Relaxed crystal structures

ZnHfNb2O8 (P2), relaxed in r2SCAN:
{"group": "P2", "cell": {"a": 4.798, "b": 5.735, "c": 5.055, "beta": 90.78}, "sites": [["Zn", "1c", 0.5, 0.685, 0], ["Hf", "1d", 0.5, 0.3156, 0.5], ["Nb", "1a", 0, 0.1622, 0], ["Nb", "1b", 0, 0.7988, 0.5], ["O", "2e", 0.2138, 0.8818, 0.1862], ["O", "2e", 0.7749, 0.0983, 0.3194], ["O", "2e", 0.2588, 0.3658, 0.1631], ["O", "2e", 0.7327, 0.6023, 0.3419]]}

TaNbB2O8 (I-4m2), relaxed in r2SCAN:
{"group": "I-4m2", "cell": {"a": 6.23, "c": 5.479}, "sites": [["Nb", "2a", 0, 0, 0], ["Ta", "2c", 0, 0.5, 0.25], ["B", "2b", 0, 0, 0.5], ["B", "2d", 0, 0.5, 0.75], ["O", "8i", 0.1786, 0, 0.6747], ["O", "8i", 0.3219, 0, 0.0745]]}

InHf2NbO8 (P1), relaxed in r2SCAN:
{"group": "P1", "cell": {"a": 5.104, "b": 5.13, "c": 5.329, "alpha": 89.3, "beta": 98.32, "gamma": 89.77}, "sites": [["Nb", "1a", 0.262, 0.045, 0.208], ["Hf", "1a", 0.2665, 0.4674, 0.7089], ["In", "1a", 0.7215, 0.9693, 0.7857], ["Hf", "1a", 0.7098, 0.544, 0.2844], ["O", "1a", 0.055, 0.3088, 0.3411], ["O", "1a", 0.0812, 0.1676, 0.8571], ["O", "1a", 0.9102, 0.6485, 0.6414], ["O", "1a", 0.9479, 0.8241, 0.1577], ["O", "1a", 0.4185, 0.7593, 0.4467], ["O", "1a", 0.4413, 0.7428, 0.9712], ["O", "1a", 0.5279, 0.2454, 0.5111], ["O", "1a", 0.5346, 0.2555, 0.0333]]}

BiHf2NbO8 (P1), relaxed in r2SCAN:
{"group": "P1", "cell": {"a": 5.252, "b": 5.231, "c": 5.511, "alpha": 91.96, "beta": 95.14, "gamma": 85.64}, "sites": [["Nb", "1a", 0.262, 0.045, 0.22], ["Hf", "1a", 0.2715, 0.4876, 0.7794], ["Hf", "1a", 0.7315, 1.0137, 0.8223], ["Bi", "1a", 0.7585, 0.551, 0.3367], ["O", "1a", 0.1378, 0.3085, 0.4386], ["O", "1a", 0.0365, 0.2545, 0.9293], ["O", "1a", 0.9676, 0.7448, 0.662], ["O", "1a", 0.9647, 0.8649, 0.145], ["O", "1a", 0.4722, 0.8664, 0.4772], ["O", "1a", 0.4532, 0.7861, 0.9686], ["O", "1a", 0.5993, 0.3373, 0.6355], ["O", "1a", 0.5007, 0.2561, 0.0711]]}

LaHf2NbO8 (P2), no spin, relaxed in r2SCAN:
{"group": "P2", "cell": {"a": 5.146, "b": 5.724, "c": 5.307, "beta": 93.32}, "sites": [["La", "1a", 0, 0, 0], ["Hf", "1b", 0, 0.5684, 0.5], ["Hf", "1c", 0.5, 0.4651, 0], ["Nb", "1d", 0.5, 0.0795, 0.5], ["O", "2e", 0.2262, 0.6598, 0.8193], ["O", "2e", 0.2431, 0.3654, 0.2947], ["O", "2e", 0.2493, 0.8662, 0.3685], ["O", "2e", 0.3214, 0.1872, 0.783]]}
